Relaxed structures from a DFT study of Ta in place of Hf paired with N in place of O at the 180° domain wall on (010) in polar orthorhombic (Pca21) Hf0.5Zr0.5O2

They can include metastable forms and reference structures, such as a clean host or a free molecule. Learned potentials proposed many of the starting structures, and made any amorphous part.

The defect with the wall at one place (Hf27NO111TaZr28), relaxed in r2SCAN+rVV10:
168
Lattice="5.0629 5.2509 0 -5.0629 5.2509 0 0.001 0.0001 35.2089" pbc="T T T"
O -1.264 1.374 0.22
O -3.811 6.507 0.223
O 1.252 6.507 0.223
O -1.264 6.625 0.22
Hf 0.028 2.805 1.155
Zr -2.505 5.076 1.161
Zr 2.558 5.075 1.161
Hf 0.028 8.056 1.155
O 1.905 3.271 2.108
O -0.617 4.559 2.136
O 1.905 8.522 2.108
O -0.617 9.81 2.136
O -0.607 1.933 2.881
O -3.151 5.9 2.906
O 1.912 5.9 2.906
O -0.607 7.183 2.881
Hf 0.045 0.173 3.859
Hf 0.045 5.424 3.859
Zr -2.487 7.705 3.852
Zr 2.576 7.705 3.852
O -1.214 3.862 4.817
O -3.761 4.012 4.814
O 1.302 4.012 4.814
O -1.214 9.113 4.816
O 1.302 1.387 5.235
O -1.214 6.487 5.233
O 3.849 6.487 5.233
O 1.303 6.637 5.235
Hf 0.043 2.798 6.189
Zr -2.488 5.08 6.196
Zr 2.575 5.08 6.196
Hf 0.043 8.049 6.189
O -3.155 3.275 7.143
O 1.908 3.275 7.143
O -0.611 4.557 7.168
O -0.611 9.808 7.168
O -0.622 1.934 7.913
O -3.163 5.896 7.942
O 1.9 5.896 7.942
O -0.622 7.185 7.913
Hf 0.021 0.18 8.893
Hf 0.021 5.43 8.893
Zr -2.512 7.701 8.887
Zr 2.551 7.701 8.888
O 1.243 3.881 9.826
O -1.272 3.999 9.829
O 3.791 3.999 9.829
O 1.243 9.132 9.826
O 1.272 1.373 10.272
O -1.244 6.507 10.274
O 3.819 6.507 10.274
O 1.272 6.625 10.272
Hf -0.021 2.805 11.206
Zr -2.551 5.076 11.211
Zr 2.511 5.076 11.212
Hf -0.021 8.056 11.206
O -1.897 3.273 12.161
O 0.625 4.557 12.189
O -1.897 8.524 12.162
O 0.625 9.807 12.19
O 0.61 1.93 12.93
O 0.61 7.181 12.93
O -1.909 5.901 12.955
O 3.154 5.902 12.955
Hf -0.048 0.172 13.909
Hf -0.048 5.423 13.91
Zr -2.58 7.707 13.903
Zr 2.482 7.708 13.902
O 1.209 3.856 14.875
O -1.307 4.018 14.874
O 3.756 4.019 14.875
O 1.208 9.107 14.878
O -1.308 1.395 15.281
O -3.854 6.478 15.281
O 1.209 6.48 15.28
O -1.307 6.647 15.281
Hf -0.047 2.793 16.245
Hf -0.045 8.044 16.246
Zr -2.576 5.083 16.252
Zr 2.486 5.086 16.251
O -1.881 3.293 17.227
O 0.639 4.537 17.246
O -1.881 8.547 17.223
O 0.645 9.783 17.258
O 0.633 1.911 17.944
O 0.633 7.166 17.949
O -1.883 5.924 17.964
O 3.176 5.923 17.971
Hf -0.059 0.164 18.946
Hf -0.051 5.412 18.943
Zr -2.586 7.71 18.935
Zr 2.475 7.715 18.947
O 1.205 3.847 19.917
O -1.329 4.042 19.914
O 3.747 4.024 19.916
O 1.192 9.092 19.958
O -1.319 1.398 20.319
O -3.864 6.458 20.305
O 1.202 6.46 20.309
O -1.316 6.648 20.313
Hf -0.05 2.788 21.295
Zr -2.584 5.1 21.296
Zr 2.483 5.075 21.291
Hf -0.054 8.017 21.296
O -1.91 3.289 22.242
O -1.888 8.523 22.241
O 0.655 4.532 22.292
O 0.595 9.759 22.356
N 0.609 1.845 23.013
O -1.82 5.908 22.994
O 3.232 5.873 23.04
O 0.696 7.14 22.967
Ta 0.003 0.276 23.93
Hf -0.012 5.421 23.992
Zr -2.576 7.697 23.957
Zr 2.52 7.721 23.977
O -1.275 4.015 24.946
O 3.801 4.046 24.931
O 1.233 9.149 24.908
O 1.242 3.851 24.965
O -1.264 1.376 25.338
O 1.246 6.501 25.349
O -3.853 6.437 25.37
O -1.29 6.644 25.351
Hf -0.019 2.796 26.323
Zr -2.544 5.076 26.326
Zr 2.524 5.077 26.308
Hf -0.023 8.068 26.289
O -1.863 3.277 27.276
O 0.656 4.538 27.314
O -1.858 8.542 27.281
O 0.673 9.779 27.321
O 0.665 1.911 28.015
O -1.866 5.913 28.047
O 3.208 5.916 28.034
O 0.65 7.166 28.007
Hf -0.021 0.167 29.014
Hf -0.021 5.424 29.01
Zr -2.55 7.71 29.008
Zr 2.499 7.705 29.004
O 1.233 3.854 29.977
O -1.286 4.017 29.97
O 3.779 4.019 29.975
O 1.232 9.105 29.982
O -1.288 1.39 30.384
O -3.832 6.483 30.385
O 1.231 6.483 30.382
O -1.285 6.643 30.389
Hf -0.029 2.798 31.344
Hf -0.028 8.05 31.349
Zr -2.558 5.08 31.352
Zr 2.503 5.081 31.354
O -1.892 3.276 32.301
O 0.626 4.558 32.325
O -1.892 8.528 32.303
O 0.627 9.808 32.328
O 0.637 1.933 33.069
O -1.885 5.898 33.097
O 3.178 5.899 33.097
O 0.639 7.182 33.069
Zr -2.54 7.701 34.044
Zr 2.524 7.702 34.045
Hf -0.01 0.18 34.05
Hf -0.01 5.43 34.05
O -1.234 3.882 34.984
O -3.781 3.999 34.987
O 1.281 3.999 34.986
O -1.234 9.133 34.984

The defect with the wall at one place (Hf27NO111TaZr28), relaxed in r2SCAN+rVV10:
168
Lattice="5.0629 5.2509 0 -5.0629 5.2509 0 0.001 0.0001 35.2089" pbc="T T T"
O -1.21 1.372 0.222
O -3.757 6.505 0.224
O 1.306 6.505 0.224
O -1.21 6.623 0.222
Hf 0.083 2.803 1.156
Zr -2.45 5.074 1.162
Zr 2.613 5.074 1.162
Hf 0.083 8.054 1.156
O -3.104 3.271 2.111
O 1.959 3.271 2.111
O -0.562 4.555 2.139
O -0.563 9.806 2.14
O -0.548 1.928 2.88
O -3.092 5.899 2.905
O 1.971 5.899 2.905
O -0.549 7.179 2.88
Hf 0.11 0.169 3.86
Hf 0.11 5.42 3.86
Zr -2.421 7.705 3.852
Zr 2.641 7.705 3.853
O -1.147 3.854 4.824
O -3.695 4.016 4.824
O 1.369 4.015 4.823
O -1.146 9.104 4.827
O -1.148 1.225 5.231
O -1.147 6.478 5.23
O -3.694 6.644 5.231
O 1.368 6.644 5.231
Hf 0.108 2.791 6.195
Zr -2.424 5.084 6.201
Zr 2.638 5.081 6.202
Hf 0.107 8.041 6.196
O -3.12 3.294 7.172
O 1.943 3.291 7.176
O -0.577 4.535 7.195
O -0.583 9.781 7.207
O -0.571 1.909 7.894
O -3.114 5.92 7.921
O 1.944 5.921 7.913
O -0.572 7.164 7.899
Hf 0.12 0.162 8.896
Hf 0.112 5.41 8.894
Zr -2.413 7.713 8.898
Zr 2.647 7.708 8.885
O -1.143 3.845 9.866
O -3.685 4.021 9.865
O 1.39 4.039 9.863
O -1.13 9.09 9.907
O -1.137 1.206 10.255
O -1.14 6.458 10.259
O -3.682 6.646 10.269
O 1.378 6.645 10.263
Hf 0.111 2.786 11.244
Zr -2.422 5.072 11.241
Zr 2.645 5.098 11.246
Hf 0.115 8.016 11.245
O -3.112 3.27 12.19
O 1.973 3.287 12.191
O -0.593 4.53 12.241
O -0.532 9.758 12.305
O 1.882 5.906 12.944
O -0.633 7.139 12.918
N -0.547 1.843 12.963
O -3.169 5.872 12.99
Ta 0.06 0.275 13.88
Hf 0.074 5.42 13.942
Zr -2.458 7.72 13.927
Zr 2.639 7.696 13.906
O -1.18 3.85 14.915
O -3.739 4.046 14.88
O 1.337 4.013 14.896
O -1.171 9.148 14.856
O 1.326 1.375 15.288
O 3.915 6.435 15.319
O -1.183 6.5 15.3
O 1.352 6.643 15.3
Hf 0.085 8.067 16.238
Hf 0.081 2.795 16.273
Zr -2.462 5.076 16.258
Zr 2.606 5.075 16.276
O -3.142 3.29 17.23
O 1.925 3.277 17.225
O -0.593 4.537 17.263
O -0.61 9.778 17.27
O -0.602 1.91 17.964
O -3.145 5.916 17.984
O 1.929 5.912 17.997
O -0.587 7.166 17.956
Hf 0.083 0.166 18.963
Hf 0.085 5.423 18.96
Zr -2.437 7.704 18.954
Zr 2.613 7.709 18.958
O -1.17 3.853 19.927
O -3.716 4.018 19.924
O 1.348 4.016 19.92
O -1.169 9.104 19.932
O -1.168 1.231 20.334
O -1.168 6.482 20.332
O -3.713 6.64 20.334
O 1.348 6.642 20.339
Hf 0.092 2.797 21.294
Zr -2.44 5.08 21.304
Zr 2.621 5.079 21.302
Hf 0.091 8.049 21.299
O -3.108 3.276 22.252
O 1.955 3.275 22.251
O -0.563 4.557 22.275
O -0.564 9.808 22.278
O -0.574 1.932 23.018
O -3.116 5.898 23.047
O 1.947 5.898 23.047
O -0.576 7.182 23.019
Hf 0.072 0.179 24
Hf 0.072 5.429 24
Zr -2.461 7.701 23.995
Zr 2.603 7.7 23.994
O 1.297 3.881 24.933
O -1.219 3.998 24.936
O 3.844 3.998 24.936
O 1.297 9.132 24.933
O -1.19 1.255 25.381
O 1.325 1.374 25.379
O -1.19 6.506 25.381
O 1.325 6.624 25.378
Hf 0.034 2.804 26.314
Zr -2.496 5.075 26.319
Zr 2.566 5.075 26.32
Hf 0.034 8.055 26.314
O -1.843 3.271 27.266
O -4.384 4.558 27.294
O 0.679 4.558 27.295
O -1.843 8.522 27.266
O 0.669 1.932 28.04
O 0.669 7.183 28.04
O -1.85 5.899 28.065
O 3.213 5.899 28.064
Hf 0.017 0.172 29.018
Hf 0.017 5.423 29.018
Zr -2.514 7.704 29.011
Zr 2.549 7.704 29.011
O 1.276 3.861 29.975
O -1.24 4.011 29.973
O 3.823 4.011 29.973
O 1.276 9.112 29.975
O -1.24 1.385 30.394
O -3.787 6.486 30.391
O 1.276 6.486 30.391
O -1.24 6.636 30.394
Hf 0.019 2.797 31.348
Hf 0.019 8.048 31.348
Zr -2.512 5.079 31.355
Zr 2.551 5.079 31.355
O -1.846 3.274 32.302
O -4.389 4.556 32.327
O 0.673 4.556 32.327
O -1.846 8.525 32.302
O 0.685 1.932 33.072
O -1.837 5.895 33.1
O 3.227 5.895 33.1
O 0.686 7.183 33.072
Zr -2.488 7.699 34.047
Zr 2.575 7.699 34.047
Hf 0.042 0.178 34.052
Hf 0.042 5.429 34.052
O -1.18 3.879 34.985
O -3.728 3.997 34.988
O 1.335 3.997 34.987
O -1.18 9.13 34.985

The defect with the wall at one place (Hf27NO111TaZr28), relaxed in r2SCAN+rVV10:
168
Lattice="5.0629 5.2509 0 -5.0629 5.2509 0 0.001 0.0001 35.2089" pbc="T T T"
O -1.269 1.373 0.223
O -3.817 6.506 0.226
O 1.246 6.506 0.225
O -1.269 6.624 0.223
Hf 0.022 2.804 1.157
Zr -2.51 5.075 1.163
Zr 2.553 5.075 1.163
Hf 0.022 8.055 1.157
O 1.899 3.27 2.11
O -0.623 4.558 2.138
O 1.899 8.521 2.11
O -0.623 9.809 2.138
O -0.612 1.932 2.884
O -3.157 5.899 2.909
O 1.906 5.899 2.909
O -0.613 7.182 2.884
Hf 0.039 0.172 3.862
Hf 0.039 5.423 3.862
Zr -2.492 7.704 3.855
Zr 2.571 7.704 3.855
O -1.22 3.861 4.819
O -3.766 4.011 4.817
O 1.296 4.011 4.817
O -1.22 9.112 4.819
O 1.297 1.385 5.238
O -1.22 6.486 5.235
O 3.843 6.486 5.235
O 1.297 6.636 5.238
Hf 0.038 2.797 6.191
Zr -2.494 5.079 6.199
Zr 2.569 5.079 6.199
Hf 0.037 8.048 6.191
O 1.903 3.274 7.146
O 1.902 8.525 7.146
O -0.617 4.556 7.171
O -0.616 9.807 7.17
O -0.629 1.933 7.916
O -3.169 5.895 7.944
O 1.894 5.895 7.944
O -0.628 7.183 7.915
Hf 0.015 0.178 8.896
Hf 0.015 5.429 8.896
Zr -2.518 7.7 8.891
Zr 2.544 7.7 8.89
O 1.237 3.879 9.827
O -1.279 3.998 9.831
O 3.785 3.998 9.832
O 1.236 9.131 9.83
O 1.266 1.371 10.275
O -1.249 6.506 10.276
O 3.813 6.506 10.276
O 1.266 6.623 10.275
Hf -0.028 2.802 11.208
Zr -2.556 5.073 11.214
Zr 2.506 5.076 11.214
Hf -0.027 8.053 11.21
O -1.903 3.271 12.167
O 0.62 4.556 12.188
O -1.903 8.525 12.163
O 0.625 9.802 12.2
O 0.603 1.929 12.932
O 0.603 7.184 12.937
O -1.911 5.905 12.951
O 3.147 5.904 12.957
Hf -0.06 0.168 13.912
Hf -0.052 5.415 13.909
Zr -2.586 7.704 13.9
Zr 2.474 7.709 13.912
O 1.207 3.853 14.874
O -1.326 4.032 14.87
O 3.749 4.014 14.872
O 1.194 9.099 14.914
O -1.316 1.39 15.287
O -3.861 6.462 15.273
O 1.205 6.465 15.277
O -1.313 6.64 15.282
Hf -0.048 2.788 16.255
Zr -2.58 5.097 16.256
Zr 2.486 5.072 16.251
Hf -0.051 8.019 16.256
O -1.913 3.286 17.2
O -1.89 8.52 17.2
O 0.653 4.532 17.251
O 0.592 9.761 17.314
O 0.691 7.142 17.931
N 0.605 1.847 17.977
O -1.824 5.904 17.959
O 3.228 5.871 18.003
Ta 0.001 0.276 18.893
Zr -2.578 7.696 18.917
Zr 2.52 7.72 18.938
Hf -0.013 5.421 18.953
O 1.242 3.851 19.927
O -1.276 4.013 19.907
O 3.801 4.046 19.892
O 1.232 9.149 19.867
O -1.265 1.375 20.299
O -3.854 6.436 20.331
O 1.245 6.5 20.311
O -1.29 6.644 20.312
Hf -0.023 8.067 21.249
Hf -0.019 2.795 21.284
Zr -2.544 5.075 21.287
Zr 2.523 5.076 21.269
O -1.861 3.278 22.238
O -1.855 8.543 22.244
O 0.658 4.535 22.277
O 0.676 9.776 22.284
O 0.665 1.909 22.974
O -1.866 5.913 23.006
O 3.208 5.917 22.993
O 0.65 7.164 22.966
Hf -0.024 0.165 23.974
Hf -0.025 5.422 23.971
Zr -2.554 7.711 23.968
Zr 2.496 7.705 23.964
O 1.229 3.849 24.945
O -1.289 4.021 24.938
O 3.775 4.023 24.944
O 1.228 9.099 24.95
O -1.291 1.397 25.341
O -3.835 6.475 25.342
O 1.228 6.475 25.339
O -1.288 6.649 25.346
Hf -0.029 2.792 26.309
Zr -2.558 5.083 26.317
Zr 2.503 5.084 26.319
Hf -0.028 8.044 26.315
O -1.865 3.291 27.288
O 0.654 4.537 27.313
O -1.865 8.543 27.289
O 0.656 9.788 27.316
O 0.655 1.912 28.011
O -1.865 5.917 28.038
O 3.198 5.917 28.038
O 0.657 7.161 28.012
Hf -0.029 0.168 29.014
Hf -0.029 5.418 29.014
Zr -2.562 7.709 29.007
Zr 2.503 7.709 29.007
O 1.225 3.853 29.98
O -1.291 4.019 29.978
O 3.771 4.019 29.978
O 1.225 9.104 29.98
O -1.293 1.391 30.387
O -3.839 6.481 30.385
O 1.224 6.481 30.385
O -1.293 6.642 30.387
Hf -0.035 2.797 31.349
Hf -0.035 8.048 31.349
Zr -2.566 5.08 31.356
Zr 2.497 5.08 31.356
O -1.898 3.275 32.305
O 0.621 4.556 32.33
O -1.898 8.526 32.305
O 0.621 9.807 32.33
O 0.632 1.931 33.071
O -1.89 5.897 33.099
O 3.173 5.898 33.099
O 0.632 7.182 33.071
Zr -2.545 7.701 34.047
Zr 2.517 7.701 34.047
Hf -0.016 0.178 34.053
Hf -0.015 5.429 34.053
O -1.24 3.881 34.986
O -3.787 3.998 34.989
O 1.276 3.998 34.989
O -1.24 9.132 34.986

The defect with the wall at one place (Hf27NO111TaZr28), relaxed in r2SCAN+rVV10:
168
Lattice="5.0629 5.2509 0 -5.0629 5.2509 0 0.001 0.0001 35.2089" pbc="T T T"
O -1.27 1.372 0.222
O -3.817 6.506 0.225
O 1.246 6.506 0.225
O -1.27 6.623 0.222
Hf 0.022 2.803 1.158
Zr -2.511 5.074 1.164
Zr 2.552 5.074 1.164
Hf 0.022 8.054 1.158
O 1.897 3.271 2.112
O -0.625 4.556 2.141
O 1.897 8.522 2.113
O -0.625 9.806 2.141
O -0.613 1.93 2.882
O -3.157 5.899 2.907
O 1.906 5.899 2.907
O -0.613 7.181 2.882
Hf 0.042 0.17 3.862
Hf 0.042 5.421 3.862
Zr -2.489 7.705 3.855
Zr 2.574 7.705 3.855
O -1.217 3.856 4.826
O -3.763 4.015 4.824
O 1.299 4.015 4.824
O -1.217 9.107 4.826
O 1.299 1.392 5.234
O -1.217 6.478 5.232
O 3.846 6.479 5.232
O 1.299 6.643 5.234
Hf 0.037 2.792 6.196
Zr -2.494 5.082 6.203
Zr 2.569 5.082 6.203
Hf 0.036 8.043 6.196
O 1.877 3.289 7.17
O -0.644 4.537 7.197
O 1.876 8.54 7.171
O -0.644 9.788 7.197
O -0.645 1.911 7.899
O -3.187 5.913 7.926
O 1.875 5.914 7.926
O -0.645 7.163 7.899
Hf 0.035 0.167 8.899
Hf 0.034 5.418 8.899
Zr -2.497 7.707 8.892
Zr 2.566 7.707 8.891
O -1.222 3.852 9.864
O -3.767 4.017 9.864
O 1.294 4.017 9.861
O -1.221 9.104 9.862
O 1.296 1.389 10.272
O -1.221 6.481 10.27
O 3.843 6.481 10.27
O 1.296 6.643 10.272
Hf 0.036 2.795 11.233
Zr -2.494 5.08 11.241
Zr 2.567 5.081 11.239
Hf 0.036 8.047 11.234
O 1.899 3.273 12.187
O -0.617 4.556 12.208
O 1.892 8.53 12.2
O -0.622 9.806 12.211
O -0.636 1.934 12.959
O -3.177 5.895 12.983
O 1.891 5.9 12.979
O -0.635 7.181 12.955
Hf 0.009 0.177 13.936
Hf 0.015 5.427 13.933
Zr -2.522 7.7 13.928
Zr 2.541 7.704 13.94
O 1.24 3.882 14.865
O -1.292 4.014 14.864
O 3.783 3.996 14.87
O 1.226 9.134 14.905
O 1.261 1.365 15.309
O -1.25 6.506 15.318
O 3.808 6.501 15.319
O 1.265 6.616 15.309
Hf -0.027 2.801 16.257
Zr -2.556 5.092 16.255
Zr 2.51 5.063 16.252
Hf -0.028 8.036 16.259
O -1.932 3.267 17.177
O 0.636 4.557 17.231
O -1.907 8.501 17.181
O 0.579 9.783 17.3
N 0.572 1.87 18.005
O -1.858 5.887 17.987
O 3.204 5.859 18.025
O 0.658 7.162 17.96
Ta -0.005 0.284 18.899
Zr -2.579 7.694 18.923
Zr 2.519 7.718 18.94
Hf -0.017 5.425 18.956
O 1.241 3.858 19.922
O -1.276 4.005 19.904
O 3.799 4.037 19.889
O 1.233 9.156 19.864
O -1.266 1.369 20.31
O -3.851 6.442 20.338
O 1.247 6.504 20.316
O -1.288 6.639 20.32
Hf -0.021 8.068 21.249
Hf -0.019 2.796 21.284
Zr -2.544 5.074 21.287
Zr 2.523 5.074 21.27
O -1.864 3.276 22.237
O -1.858 8.541 22.243
O 0.654 4.537 22.275
O 0.672 9.778 22.282
O 0.659 1.911 22.977
O -1.871 5.911 23.009
O 3.203 5.914 22.997
O 0.646 7.166 22.968
Hf -0.026 0.165 23.974
Hf -0.027 5.423 23.971
Zr -2.555 7.71 23.969
Zr 2.494 7.704 23.965
O 1.228 3.849 24.944
O -1.29 4.02 24.938
O 3.774 4.022 24.944
O 1.226 9.099 24.949
O -1.292 1.396 25.342
O -3.836 6.475 25.342
O 1.226 6.475 25.34
O -1.29 6.649 25.347
Hf -0.03 2.792 26.309
Zr -2.559 5.082 26.317
Zr 2.502 5.083 26.319
Hf -0.029 8.044 26.315
O -1.866 3.29 27.288
O 0.653 4.537 27.313
O -1.866 8.543 27.289
O 0.655 9.788 27.316
O 0.653 1.912 28.012
O -1.866 5.917 28.038
O 3.196 5.917 28.038
O 0.655 7.161 28.012
Hf -0.03 0.168 29.014
Hf -0.03 5.418 29.014
Zr -2.563 7.708 29.007
Zr 2.502 7.709 29.007
O 1.224 3.853 29.98
O -1.292 4.019 29.978
O 3.771 4.019 29.978
O 1.224 9.104 29.98
O -1.293 1.391 30.387
O -3.84 6.481 30.385
O 1.223 6.481 30.385
O -1.293 6.642 30.387
Hf -0.036 2.796 31.349
Hf -0.036 8.047 31.349
Zr -2.567 5.08 31.356
Zr 2.496 5.08 31.356
O -1.898 3.275 32.305
O 0.62 4.555 32.33
O -1.899 8.525 32.305
O 0.621 9.806 32.33
O 0.632 1.93 33.071
O -1.89 5.897 33.099
O 3.173 5.897 33.099
O 0.632 7.181 33.071
Zr -2.546 7.7 34.047
Zr 2.517 7.7 34.047
Hf -0.016 0.177 34.053
Hf -0.016 5.428 34.053
O -1.24 3.88 34.987
O -3.787 3.997 34.99
O 1.276 3.997 34.99
O -1.24 9.131 34.987

The defect with the wall at one place (Hf27NO111TaZr28), relaxed in r2SCAN+rVV10:
168
Lattice="5.0629 5.2509 0 -5.0629 5.2509 0 0.001 0.0001 35.2089" pbc="T T T"
O -1.215 1.373 0.218
O -3.763 6.506 0.22
O 1.3 6.506 0.221
O -1.215 6.623 0.218
Hf 0.078 2.804 1.153
Zr -2.455 5.075 1.159
Zr 2.607 5.075 1.158
Hf 0.078 8.055 1.153
O -3.11 3.272 2.108
O 1.953 3.272 2.108
O -0.569 4.556 2.136
O -0.569 9.807 2.136
O -0.555 1.929 2.877
O -3.099 5.9 2.902
O 1.964 5.901 2.902
O -0.555 7.18 2.877
Zr -2.428 7.706 3.85
Zr 2.635 7.706 3.849
Hf 0.103 0.171 3.857
Hf 0.103 5.421 3.857
O -1.154 3.855 4.822
O -3.701 4.017 4.821
O 1.362 4.017 4.82
O -1.154 9.106 4.822
O -1.155 1.228 5.227
O -1.155 6.479 5.227
O -3.701 6.645 5.229
O 1.362 6.645 5.229
Hf 0.101 2.793 6.191
Zr -2.43 5.083 6.199
Zr 2.632 5.083 6.199
Hf 0.101 8.044 6.192
O -3.125 3.292 7.17
O 1.938 3.291 7.169
O -0.582 4.536 7.195
O -0.583 9.786 7.196
O -0.579 1.91 7.892
O -3.122 5.917 7.918
O 1.941 5.916 7.918
O -0.579 7.161 7.892
Hf 0.106 0.166 8.894
Hf 0.106 5.417 8.894
Zr -2.424 7.71 8.886
Zr 2.638 7.71 8.887
O -1.148 3.848 9.866
O -3.695 4.025 9.866
O 1.369 4.023 9.865
O -1.147 9.098 9.869
O -1.147 1.222 10.262
O -1.147 6.474 10.262
O -3.694 6.65 10.262
O 1.368 6.65 10.262
Hf 0.109 2.791 11.233
Zr -2.424 5.085 11.24
Zr 2.638 5.082 11.241
Hf 0.107 8.041 11.234
O -3.12 3.294 12.21
O 1.942 3.291 12.214
O -0.578 4.536 12.234
O -0.583 9.782 12.245
O -0.577 1.909 12.932
O -0.577 7.163 12.937
O -3.119 5.921 12.959
O 1.939 5.921 12.953
Hf 0.114 0.164 13.934
Hf 0.106 5.412 13.933
Zr -2.419 7.712 13.937
Zr 2.641 7.707 13.923
O -1.15 3.849 14.898
O -3.691 4.016 14.896
O 1.382 4.033 14.897
O -1.137 9.096 14.936
O -1.142 1.214 15.297
O -1.146 6.466 15.301
O -3.688 6.639 15.311
O 1.373 6.638 15.305
Hf 0.107 2.791 16.278
Zr -2.425 5.067 16.275
Zr 2.643 5.094 16.28
Hf 0.114 8.024 16.278
O -3.089 3.256 17.206
O 1.993 3.271 17.21
O -0.564 4.55 17.25
O -0.502 9.78 17.31
N -0.545 1.863 18.019
O -3.155 5.853 18.048
O 1.905 5.888 18.003
O -0.613 7.159 17.973
Ta 0.038 0.293 18.917
Hf 0.061 5.429 18.975
Zr -2.477 7.704 18.96
Zr 2.609 7.691 18.952
O 1.298 3.871 19.906
O -1.22 4.002 19.911
O 3.855 4.06 19.852
O 1.292 9.135 19.89
O 1.293 1.341 20.327
O -1.21 6.525 20.342
O 1.322 6.615 20.342
O -1.181 1.23 20.381
Hf 0.025 2.807 21.282
Zr -2.514 5.066 21.271
Zr 2.56 5.071 21.288
Hf 0.038 8.071 21.253
O -1.847 3.264 22.227
O -1.848 8.52 22.201
O -4.384 4.551 22.265
O 0.671 4.553 22.26
O 0.669 1.926 22.993
O -1.861 5.898 23.019
O 3.204 5.894 23.033
O 0.662 7.184 22.986
Hf 0.009 0.171 23.98
Hf 0.004 5.428 23.973
Zr -2.521 7.703 23.961
Zr 2.534 7.704 23.969
O 1.267 3.856 24.935
O -1.25 4.016 24.936
O 3.813 4.012 24.932
O 1.266 9.107 24.943
O -3.794 6.482 25.343
O 1.264 6.481 25.343
O -1.251 6.645 25.346
O -1.249 1.393 25.351
Hf 0.014 2.795 26.306
Zr -2.518 5.083 26.315
Zr 2.543 5.082 26.313
Hf 0.012 8.044 26.31
O -1.826 3.291 27.283
O -4.37 4.539 27.309
O 0.694 4.539 27.308
O -1.827 8.542 27.282
O 0.694 1.914 28.01
O -1.825 5.916 28.036
O 3.235 5.915 28.037
O 0.694 7.165 28.011
Hf 0.014 0.169 29.01
Hf 0.015 5.419 29.011
Zr -2.518 7.708 29.004
Zr 2.546 7.708 29.003
O 1.27 3.854 29.975
O -1.246 4.019 29.973
O 3.817 4.018 29.973
O 1.27 9.105 29.975
O -1.247 1.391 30.383
O -3.794 6.482 30.381
O 1.269 6.482 30.381
O -1.247 6.642 30.383
Hf 0.012 2.797 31.345
Hf 0.012 8.047 31.345
Zr -2.519 5.081 31.351
Zr 2.544 5.081 31.352
O -1.85 3.275 32.3
O 0.67 4.555 32.325
O -1.85 8.526 32.3
O 0.67 9.806 32.325
O 0.683 1.931 33.066
O -1.839 5.897 33.094
O 3.224 5.897 33.094
O 0.683 7.182 33.066
Hf 0.037 0.178 34.049
Hf 0.037 5.429 34.049
Zr -2.493 7.7 34.043
Zr 2.57 7.7 34.043
O -1.186 3.881 34.982
O -3.733 3.998 34.985
O 1.33 3.998 34.985
O -1.186 9.132 34.982
